Relaxed structures from a DFT study of these cases, among others:
- an antiparallel bilayer of InSe in AbbA BaaB stacking; sites lettered from the bottom, anions in capitals
- an antiparallel bilayer of InSe in AbbA CbbC stacking; sites lettered from the bottom, anions in capitals
- an antiparallel bilayer of InSe midway between AbbA BaaB and AbbA CbbC stacking; sites lettered from the bottom, anions in capitals
- an antiparallel bilayer of InSe in AbbA AccA stacking; sites lettered from the bottom, anions in capitals
- an antiparallel bilayer of InSe sliding from AbbA BaaB to AbbA CbbC stacking; sites lettered from the bottom, anions in capitals
- an antiparallel bilayer of InSe with its upper layer shifted 1/6 of the cell's long diagonal from AbbA AccA stacking; sites lettered from the bottom, anions in capitals
- an antiparallel bilayer of InSe with its upper layer shifted 5/12 of the cell's long diagonal from AbbA AccA stacking; sites lettered from the bottom, anions in capitals
- an antiparallel bilayer of InSe with its upper layer shifted 7/12 of the cell's long diagonal from AbbA AccA stacking; sites lettered from the bottom, anions in capitals

They can include metastable forms, forms that only their symmetry keeps from distorting, and reference structures, such as a clean host or a free molecule. Many lattices were held, and may come from another functional.

A free-standing sheet (4 In and 4 Se atoms), relaxed in r2SCAN+rVV10:
8
Lattice="3.4685 -2.0026 0 3.4685 2.0026 0 0 0 28" pbc="T T F"
Se 0 0 6.711
In 2.312 0 7.991
In 2.312 0 10.779
Se 0 0 12.061
Se 0 0 15.939
In 4.625 0 17.221
In 4.625 0 20.009
Se 0 0 21.289

A free-standing sheet (4 In and 4 Se atoms), relaxed in r2SCAN+rVV10 with the layers' lateral shift held:
8
Lattice="3.4685 -2.0026 0 3.4685 2.0026 0 0 0 28" pbc="T T F"
Se 0.023 0 6.871
In 2.336 0 8.151
In 2.291 0 10.939
Se 6.911 0 12.22
Se 1.182 0 15.78
In 5.802 0 17.061
In 5.757 0 19.849
Se 1.133 0 21.129

A free-standing sheet (4 In and 4 Se atoms), relaxed in r2SCAN+rVV10:
8
Lattice="3.4685 -2.0026 0 3.4685 2.0026 0 0 0 28" pbc="T T F"
Se 0 0 7.07
In 2.312 0 8.35
In 2.312 0 11.138
Se 0 0 12.418
Se 2.312 0 15.582
In 0 0 16.862
In 0 0 19.65
Se 2.312 0 20.93

A free-standing sheet (4 In and 4 Se atoms), relaxed in r2SCAN+rVV10 with the layers' lateral shift held:
8
Lattice="3.4685 -2.0026 0 3.4685 2.0026 0 0 0 28" pbc="T T F"
Se 6.925 0 7.042
In 2.3 0 8.322
In 2.325 0 11.11
Se 0.012 0 12.39
Se 2.878 0 15.61
In 0.566 0 16.89
In 0.591 0 19.678
Se 2.902 0 20.958

A free-standing sheet (4 In and 4 Se atoms), relaxed in r2SCAN+rVV10 with the layers' lateral shift held:
8
Lattice="3.4685 -2.0026 0 3.4685 2.0026 0 0 0 28" pbc="T T F"
Se 6.934 0 7.017
In 2.309 0 8.297
In 2.317 0 11.086
Se 0.002 0 12.366
Se 3.466 0 15.634
In 1.151 0 16.914
In 1.16 0 19.703
Se 3.472 0 20.983

A free-standing sheet (4 In and 4 Se atoms), relaxed in r2SCAN+rVV10 with the layers' lateral shift held:
8
Lattice="3.4685 -2.0026 0 3.4685 2.0026 0 0 0 28" pbc="T T F"
Se 0.008 0 7.056
In 2.321 0 8.337
In 2.306 0 11.125
Se 6.926 0 12.405
Se 4.057 0 15.595
In 1.74 0 16.875
In 1.726 0 19.663
Se 4.038 0 20.944

A free-standing sheet (4 In and 4 Se atoms), relaxed in r2SCAN+rVV10:
8
Lattice="3.4685 -2.0026 0 3.4685 2.0026 0 0 0 28" pbc="T T F"
Se 0 0 7.103
In 2.312 0 8.383
In 2.312 0 11.172
Se 0 0 12.451
Se 4.625 0 15.549
In 2.312 0 16.828
In 2.312 0 19.617
Se 4.625 0 20.897

A free-standing sheet (4 In and 4 Se atoms), relaxed in r2SCAN+rVV10 with the layers' lateral shift held:
8
Lattice="3.4685 -2.0026 0 3.4685 2.0026 0 0 0 28" pbc="T T F"
Se 6.917 0 6.868
In 2.293 0 8.148
In 2.329 0 10.936
Se 0.023 0 12.217
Se 5.758 0 15.783
In 3.452 0 17.064
In 3.488 0 19.852
Se 5.801 0 21.132

A free-standing sheet (4 In and 4 Se atoms), relaxed in rev-vdW-DF2:
8
Lattice="3.4942 -2.0174 0 3.4942 2.0174 0 0 0 29" pbc="T T F"
Se 0 0 7.212
In 2.329 0 8.511
In 2.329 0 11.314
Se 0 0 12.617
Se 0 0 16.383
In 4.659 0 17.686
In 4.659 0 20.489
Se 0 0 21.788

A free-standing sheet (4 In and 4 Se atoms), relaxed in rev-vdW-DF2 with the layers' lateral shift held:
8
Lattice="3.4942 -2.0174 0 3.4942 2.0174 0 0 0 29" pbc="T T F"
Se 0.024 0 7.361
In 2.354 0 8.66
In 2.308 0 11.464
Se 6.962 0 12.766
Se 1.191 0 16.234
In 5.845 0 17.536
In 5.799 0 20.34
Se 1.141 0 21.639

A free-standing sheet (4 In and 4 Se atoms), relaxed in rev-vdW-DF2:
8
Lattice="3.4942 -2.0174 0 3.4942 2.0174 0 0 0 29" pbc="T T F"
Se 0 0 7.558
In 2.329 0 8.857
In 2.329 0 11.661
Se 0 0 12.963
Se 2.329 0 16.037
In 0 0 17.339
In 0 0 20.143
Se 2.329 0 21.442

A free-standing sheet (4 In and 4 Se atoms), relaxed in rev-vdW-DF2 with the layers' lateral shift held:
8
Lattice="3.4942 -2.0174 0 3.4942 2.0174 0 0 0 29" pbc="T T F"
Se 6.978 0 7.533
In 2.319 0 8.833
In 2.34 0 11.636
Se 0.011 0 12.937
Se 2.901 0 16.063
In 0.572 0 17.364
In 0.593 0 20.167
Se 2.922 0 21.467

A free-standing sheet (4 In and 4 Se atoms), relaxed in rev-vdW-DF2 with the layers' lateral shift held:
8
Lattice="3.4942 -2.0174 0 3.4942 2.0174 0 0 0 29" pbc="T T F"
Se 6.988 0 7.519
In 2.329 0 8.818
In 2.332 0 11.622
Se 6.988 0 12.924
Se 3.495 0 16.076
In 1.162 0 17.378
In 1.166 0 20.182
Se 3.495 0 21.481

A free-standing sheet (4 In and 4 Se atoms), relaxed in rev-vdW-DF2 with the layers' lateral shift held:
8
Lattice="3.4942 -2.0174 0 3.4942 2.0174 0 0 0 29" pbc="T T F"
Se 0.012 0 7.569
In 2.342 0 8.868
In 2.32 0 11.672
Se 6.973 0 12.974
Se 4.092 0 16.026
In 1.757 0 17.328
In 1.735 0 20.132
Se 4.064 0 21.431

A free-standing sheet (4 In and 4 Se atoms), relaxed in rev-vdW-DF2:
8
Lattice="3.4942 -2.0174 0 3.4942 2.0174 0 0 0 29" pbc="T T F"
Se 0 0 7.626
In 2.329 0 8.925
In 2.329 0 11.729
Se 0 0 13.03
Se 4.659 0 15.97
In 2.329 0 17.271
In 2.329 0 20.075
Se 4.659 0 21.374

A free-standing sheet (4 In and 4 Se atoms), relaxed in rev-vdW-DF2 with the layers' lateral shift held:
8
Lattice="3.4942 -2.0174 0 3.4942 2.0174 0 0 0 29" pbc="T T F"
Se 6.966 0 7.372
In 2.306 0 8.672
In 2.349 0 11.474
Se 0.027 0 12.777
Se 5.797 0 16.223
In 3.475 0 17.526
In 3.517 0 20.328
Se 5.846 0 21.628

A free-standing sheet (4 In and 4 Se atoms), relaxed in optB86b-vdW:
8
Lattice="3.4831 -2.011 0 3.4831 2.011 0 0 0 29" pbc="T T F"
Se 0 0 7.209
In 2.322 0 8.514
In 2.322 0 11.311
Se 0 0 12.62
Se 0 0 16.38
In 4.644 0 17.689
In 4.644 0 20.486
Se 0 0 21.791

A free-standing sheet (4 In and 4 Se atoms), relaxed in optB86b-vdW with the layers' lateral shift held:
8
Lattice="3.4831 -2.011 0 3.4831 2.011 0 0 0 29" pbc="T T F"
Se 0.026 0 7.361
In 2.349 0 8.666
In 2.298 0 11.463
Se 6.937 0 12.771
Se 1.19 0 16.229
In 5.829 0 17.537
In 5.778 0 20.334
Se 1.135 0 21.639

A free-standing sheet (4 In and 4 Se atoms), relaxed in optB86b-vdW:
8
Lattice="3.4831 -2.011 0 3.4831 2.011 0 0 0 29" pbc="T T F"
Se 0 0 7.556
In 2.322 0 8.86
In 2.322 0 11.659
Se 0 0 12.965
Se 2.322 0 16.035
In 0 0 17.341
In 0 0 20.14
Se 2.322 0 21.444

A free-standing sheet (4 In and 4 Se atoms), relaxed in optB86b-vdW with the layers' lateral shift held:
8
Lattice="3.4831 -2.011 0 3.4831 2.011 0 0 0 29" pbc="T T F"
Se 6.955 0 7.528
In 2.31 0 8.832
In 2.334 0 11.63
Se 0.011 0 12.937
Se 2.891 0 16.063
In 0.569 0 17.37
In 0.592 0 20.168
Se 2.914 0 21.472

A free-standing sheet (4 In and 4 Se atoms), relaxed in optB86b-vdW with the layers' lateral shift held:
8
Lattice="3.4831 -2.011 0 3.4831 2.011 0 0 0 29" pbc="T T F"
Se 6.965 0 7.513
In 2.321 0 8.817
In 2.325 0 11.615
Se 0 0 12.922
Se 3.484 0 16.078
In 1.159 0 17.385
In 1.162 0 20.183
Se 3.484 0 21.487

A free-standing sheet (4 In and 4 Se atoms), relaxed in optB86b-vdW with the layers' lateral shift held:
8
Lattice="3.4831 -2.011 0 3.4831 2.011 0 0 0 29" pbc="T T F"
Se 0.012 0 7.564
In 2.335 0 8.868
In 2.312 0 11.666
Se 6.951 0 12.972
Se 4.079 0 16.028
In 1.751 0 17.334
In 1.729 0 20.132
Se 4.051 0 21.436

A free-standing sheet (4 In and 4 Se atoms), relaxed in optB86b-vdW:
8
Lattice="3.4831 -2.011 0 3.4831 2.011 0 0 0 29" pbc="T T F"
Se 0 0 7.613
In 2.322 0 8.918
In 2.322 0 11.716
Se 0 0 13.022
Se 4.644 0 15.978
In 2.322 0 17.284
In 2.322 0 20.082
Se 4.644 0 21.387

A free-standing sheet (4 In and 4 Se atoms), relaxed in optB86b-vdW with the layers' lateral shift held:
8
Lattice="3.4831 -2.011 0 3.4831 2.011 0 0 0 29" pbc="T T F"
Se 6.941 0 7.367
In 2.297 0 8.672
In 2.343 0 11.469
Se 0.028 0 12.777
Se 5.777 0 16.223
In 3.462 0 17.531
In 3.508 0 20.328
Se 5.83 0 21.633

A free-standing sheet (4 In and 4 Se atoms), relaxed in LDA:
8
Lattice="3.422 -1.9757 0 3.422 1.9757 0 0 0 28" pbc="T T F"
Se 0 0 6.84
In 2.281 0 8.121
In 2.281 0 10.863
Se 0 0 12.149
Se 0 0 15.851
In 4.563 0 17.137
In 4.563 0 19.879
Se 0 0 21.16

A free-standing sheet (4 In and 4 Se atoms), relaxed in LDA with the layers' lateral shift held:
8
Lattice="3.422 -1.9757 0 3.422 1.9757 0 0 0 28" pbc="T T F"
Se 0.018 0 6.999
In 2.3 0 8.28
In 2.265 0 11.022
Se 6.824 0 12.309
Se 1.161 0 15.691
In 5.72 0 16.978
In 5.685 0 19.72
Se 1.122 0 21.001

A free-standing sheet (4 In and 4 Se atoms), relaxed in LDA:
8
Lattice="3.422 -1.9757 0 3.422 1.9757 0 0 0 28" pbc="T T F"
Se 0 0 7.214
In 2.281 0 8.496
In 2.281 0 11.238
Se 0 0 12.525
Se 2.281 0 15.475
In 0 0 16.762
In 0 0 19.504
Se 2.281 0 20.786

A free-standing sheet (4 In and 4 Se atoms), relaxed in LDA with the layers' lateral shift held:
8
Lattice="3.422 -1.9757 0 3.422 1.9757 0 0 0 28" pbc="T T F"
Se 6.833 0 7.186
In 2.27 0 8.468
In 2.293 0 11.211
Se 0.011 0 12.497
Se 2.84 0 15.503
In 0.559 0 16.789
In 0.582 0 19.532
Se 2.863 0 20.814

A free-standing sheet (4 In and 4 Se atoms), relaxed in LDA with the layers' lateral shift held:
8
Lattice="3.422 -1.9757 0 3.422 1.9757 0 0 0 28" pbc="T T F"
Se 6.841 0 7.168
In 2.278 0 8.449
In 2.286 0 11.192
Se 0.001 0 12.48
Se 3.421 0 15.52
In 1.136 0 16.808
In 1.144 0 19.551
Se 3.425 0 20.832

A free-standing sheet (4 In and 4 Se atoms), relaxed in LDA with the layers' lateral shift held:
8
Lattice="3.422 -1.9757 0 3.422 1.9757 0 0 0 28" pbc="T T F"
Se 0.011 0 7.229
In 2.292 0 8.51
In 2.273 0 11.253
Se 6.83 0 12.54
Se 4.006 0 15.46
In 1.719 0 16.747
In 1.7 0 19.49
Se 3.981 0 20.771

A free-standing sheet (4 In and 4 Se atoms), relaxed in LDA:
8
Lattice="3.422 -1.9757 0 3.422 1.9757 0 0 0 28" pbc="T T F"
Se 0 0 7.294
In 2.281 0 8.576
In 2.281 0 11.319
Se 0 0 12.605
Se 4.563 0 15.395
In 2.281 0 16.681
In 2.281 0 19.424
Se 4.563 0 20.706

A free-standing sheet (4 In and 4 Se atoms), relaxed in LDA with the layers' lateral shift held:
8
Lattice="3.422 -1.9757 0 3.422 1.9757 0 0 0 28" pbc="T T F"
Se 6.829 0 6.998
In 2.267 0 8.28
In 2.293 0 11.022
Se 0.017 0 12.308
Se 5.686 0 15.692
In 3.41 0 16.978
In 3.436 0 19.72
Se 5.718 0 21.002

A free-standing sheet (4 In and 4 Se atoms), relaxed in r2SCAN+rVV10 with the layers' lateral shift held:
8
Lattice="3.4685 -2.0026 0 3.4685 2.0026 0 0 0 28" pbc="T T F"
Se 3.466 1.979 6.954
In 2.309 -0.024 8.235
In 2.316 0.021 11.023
Se 3.471 -1.976 12.304
Se 3.466 0.474 15.696
In 1.152 0.48 16.977
In 1.159 0.525 19.765
Se 3.471 0.524 21.046
